Relaxed structures: Im-3m Mo(110) on Pm-3m SrTiO3(110)

6 cells of Mo(110) on 2 of SrTiO3(110), with [1-1-1] along [1-10]; the film is strained by +1.2% and +1.2% in the plane and −0.8% along its normal. The learned potential PET-MAD placed the film on the substrate, for up to three pairs of terminations. DFT then relaxed up to 6 Å on each side of the interface, with the rest of the substrate held and the rest of the film rigid, and the same atoms of each slab alone.

The strained slab of Im-3m Mo(110) alone (Mo36), relaxed in r2SCAN+rVV10:
36
Lattice="0 5.5182 0 -7.804 0 0 0 0 24" pbc="T T F"
Mo -6.409 0.24 6.585
Mo -1.209 1.158 6.584
Mo -3.808 2.08 6.585
Mo -6.411 2.998 6.584
Mo -1.208 3.919 6.584
Mo -3.807 4.837 6.584
Mo -2.513 0.236 8.667
Mo -5.113 1.156 8.667
Mo -7.716 2.076 8.667
Mo -2.512 2.995 8.667
Mo -5.115 3.914 8.666
Mo -7.714 4.836 8.666
Mo -6.411 0.238 10.884
Mo -1.21 1.157 10.885
Mo -3.81 2.077 10.885
Mo -6.413 2.996 10.885
Mo -1.209 3.917 10.885
Mo -3.812 4.836 10.886
Mo -2.511 0.237 13.095
Mo -5.113 1.157 13.095
Mo -7.714 2.076 13.095
Mo -2.511 2.996 13.095
Mo -5.113 3.916 13.095
Mo -7.714 4.836 13.095
Mo -6.412 0.238 15.305
Mo -1.209 1.158 15.305
Mo -3.811 2.077 15.305
Mo -6.412 2.997 15.305
Mo -1.209 3.917 15.305
Mo -3.811 4.837 15.305
Mo -2.509 0.237 17.391
Mo -5.111 1.156 17.391
Mo -7.712 2.076 17.391
Mo -2.509 2.996 17.391
Mo -5.111 3.915 17.391
Mo -7.712 4.835 17.391
